Relaxed surfaces of ScPtAl (P63/mmc)

Miller indices refer to the conventional cell with roughly a = 4.4 Å, c = 6.2 Å. A slab's termination, or an adsorbate's site, needn't be the most stable one. Unless it was free, the lattice is the bulk crystal's, which may come from another functional.

A (0001) slab (6 Al, 6 Pt and 6 Sc atoms), relaxed in r2SCAN with the first 9 atoms held:
18
Lattice="4.4172 0 0 -2.2086 3.8254 0 0 0 31.6028" pbc="T T F"
Pt 2.209 1.275 12.005
Al 0 2.55 12.005
Sc 0 0 13.524
Al 2.209 1.275 15.042
Pt 0 2.55 15.042
Sc 0 0 16.561
Pt 2.209 1.275 18.079
Al 0 2.55 18.079
Sc 0 0 19.597
Sc 0 0 7.584
Pt 0 2.55 8.762
Al 2.209 1.275 9.13
Sc 0 0 10.529
Pt 0 2.55 20.997
Al 2.209 1.275 21.161
Sc 0 0 22.69
Pt 2.209 1.275 23.816
Al 0 2.55 24.18

A (0001) slab (12 Al, 12 Pt and 12 Sc atoms), relaxed in r2SCAN with the first 22 atoms held:
36
Lattice="4.4172 0 0 0 7.6508 0 0 0 33.1212" pbc="T T F"
Pt 2.209 1.275 12.005
Al 0 2.55 12.005
Pt 0 5.101 12.005
Al 2.209 6.376 12.005
Sc 0 0 13.524
Sc 2.209 3.825 13.524
Al 2.209 1.275 15.042
Pt 0 2.55 15.042
Al 0 5.101 15.042
Pt 2.209 6.376 15.042
Sc 0 0 16.561
Sc 2.209 3.825 16.561
Pt 2.209 1.275 18.079
Al 0 2.55 18.079
Pt 0 5.101 18.079
Al 2.209 6.376 18.079
Sc 0 0 19.597
Sc 2.209 3.825 19.597
Al 2.209 1.275 21.116
Pt 0 2.55 21.116
Al 0 5.101 21.116
Pt 2.209 6.376 21.116
Sc 0 0.267 7.71
Al 0 5.086 8.704
Pt 2.209 6.545 8.845
Pt 0 2.57 9.259
Al 2.209 1.362 9.353
Sc 2.209 4.049 10.317
Sc 0 7.484 10.526
Sc 2.209 3.992 22.595
Sc 0 7.427 22.804
Al 0 2.463 23.768
Pt 2.209 1.255 23.862
Pt 0 4.931 24.276
Al 2.209 6.39 24.417
Sc 2.209 3.559 25.411

A (10-12) slab (10 Al, 10 Pt and 10 Sc atoms), relaxed in r2SCAN with the first 6 atoms held:
30
Lattice="4.4172 0 0 0 9.7686 0 0 0 25.2068" pbc="T T F"
Pt 2.209 3.722 12.207
Al 0 8.606 12.207
Sc 2.209 0.78 12.603
Sc 0 5.665 12.603
Al 0 2.723 13
Pt 2.209 7.607 13
Sc 0 1.912 7.648
Al 0 4.869 7.718
Sc 2.209 6.835 7.742
Pt 2.209 9.721 7.79
Pt 2.209 3.74 8.233
Al 0 8.851 8.389
Pt 0 6.65 9.635
Al 2.209 1.666 9.668
Sc 0 3.559 10.292
Sc 2.209 8.48 10.316
Al 2.209 5.506 10.37
Pt 0 0.76 10.579
Pt 0 0.801 14.627
Al 2.209 5.823 14.836
Sc 2.209 2.849 14.891
Sc 0 7.771 14.915
Al 2.209 9.663 15.538
Pt 0 4.679 15.571
Al 0 2.478 16.818
Pt 2.209 7.59 16.973
Pt 2.209 1.608 17.417
Sc 2.209 4.494 17.464
Al 0 6.46 17.489
Sc 0 9.417 17.559

A (11-24) slab (18 Al, 18 Pt and 18 Sc atoms), relaxed in r2SCAN with the first 18 atoms held:
54
Lattice="7.6508 0 0 0 10.7209 0 0 0 24.91" pbc="T T F"
Al 1.275 2.481 11.204
Pt 6.376 2.481 11.204
Sc 0 5.161 11.204
Pt 1.275 7.842 11.204
Al 6.376 7.842 11.204
Sc 0 10.522 11.204
Pt 2.55 0.661 12.455
Al 5.101 0.661 12.455
Sc 3.825 3.342 12.455
Al 2.55 6.022 12.455
Pt 5.101 6.022 12.455
Sc 3.825 8.702 12.455
Sc 0 1.522 13.706
Pt 1.275 4.202 13.706
Al 6.376 4.202 13.706
Sc 0 6.882 13.706
Al 1.275 9.562 13.706
Pt 6.376 9.562 13.706
Pt 4.771 2.187 7.514
Sc 4.207 5.08 7.508
Pt 2.88 7.547 7.514
Sc 3.444 10.44 7.508
Al 2.302 2.825 7.858
Al 5.348 8.186 7.858
Al 6.394 0.218 8.188
Al 1.256 5.579 8.188
Pt 1.208 0.689 8.747
Sc 7.132 3.082 8.66
Pt 6.443 6.049 8.747
Sc 0.519 8.443 8.66
Sc 4.071 1.667 9.901
Sc 3.58 7.028 9.901
Pt 2.582 4.284 10.025
Pt 5.069 9.645 10.025
Al 5.078 4.541 10.229
Al 2.573 9.902 10.229
Al 2.573 2.142 14.68
Al 5.078 7.502 14.68
Pt 5.069 2.399 14.885
Pt 2.582 7.759 14.885
Sc 3.58 5.016 15.009
Sc 4.071 10.376 15.009
Pt 1.208 0.634 16.163
Sc 0.519 3.601 16.25
Pt 6.443 5.994 16.163
Sc 7.132 8.961 16.25
Al 6.394 1.104 16.722
Al 1.256 6.465 16.722
Al 5.348 3.858 17.052
Al 2.302 9.218 17.052
Sc 3.444 1.603 17.402
Pt 2.88 4.496 17.396
Sc 4.207 6.963 17.402
Pt 4.771 9.857 17.396

A (10-13) slab (24 Al, 24 Pt and 24 Sc atoms), relaxed in r2SCAN with the first 30 atoms held:
72
Lattice="8.8344 0 0 2.2086 12.9844 0 0 0 25.6365" pbc="T T F"
Pt 2.209 3.258 10.88
Pt 6.626 3.258 10.88
Sc 2.209 6.222 11.029
Sc 6.626 6.222 11.029
Pt 2.209 9.187 11.178
Pt 6.626 9.187 11.178
Al 4.417 8.06 11.774
Al 8.834 8.06 11.774
Sc 4.417 11.024 11.924
Sc 8.834 11.024 11.924
Al 2.209 1.004 12.073
Al 6.626 1.004 12.073
Pt 2.209 12.861 12.669
Pt 6.626 12.861 12.669
Sc 4.417 2.841 12.818
Sc 8.834 2.841 12.818
Pt 4.417 5.805 12.967
Pt 8.834 5.805 12.967
Al 2.209 4.678 13.564
Al 6.626 4.678 13.564
Sc 2.209 7.643 13.713
Sc 6.626 7.643 13.713
Al 2.209 10.607 13.862
Al 6.626 10.607 13.862
Pt 4.417 9.48 14.459
Pt 8.834 9.48 14.459
Sc 4.417 12.444 14.608
Sc 8.834 12.444 14.608
Pt 2.209 2.424 14.757
Pt 6.626 2.424 14.757
Sc 11.032 12.96 7.704
Pt 8.837 2.897 7.992
Pt 4.414 3.116 8.141
Al 2.264 1.888 8.254
Al 6.574 1.92 8.286
Sc 2.166 4.846 8.296
Sc 6.661 4.906 8.287
Al 2.216 7.824 8.63
Al 6.62 7.935 8.753
Pt 4.429 6.684 9.14
Pt 8.824 6.688 9.125
Sc 4.312 9.684 9.199
Sc 8.939 9.666 9.206
Pt 4.338 12.559 9.405
Pt 8.911 12.566 9.411
Al 6.627 11.424 9.858
Sc 4.412 1.293 10.095
Sc 8.842 1.47 10.203
Al 8.829 4.414 10.238
Al 2.207 11.542 10.231
Al 4.421 4.407 10.268
Al 4.423 1.269 15.398
Al 8.831 1.275 15.369
Sc 4.41 4.212 15.433
Al 4.419 7.124 15.406
Sc 8.84 4.389 15.541
Al 8.833 7.242 15.778
Pt 2.287 6.107 16.231
Pt 6.55 6.1 16.225
Sc 2.314 8.983 16.438
Sc 6.521 9 16.431
Pt 2.196 11.983 16.497
Pt 6.636 11.978 16.511
Al 8.84 10.732 16.883
Al 4.41 10.843 17.006
Sc 2.251 0.836 17.34
Sc 6.59 0.777 17.349
Al 2.153 3.794 17.383
Al 6.678 3.762 17.351
Pt 8.837 2.566 17.495
Pt 4.415 2.785 17.644
Sc 4.429 5.706 17.933
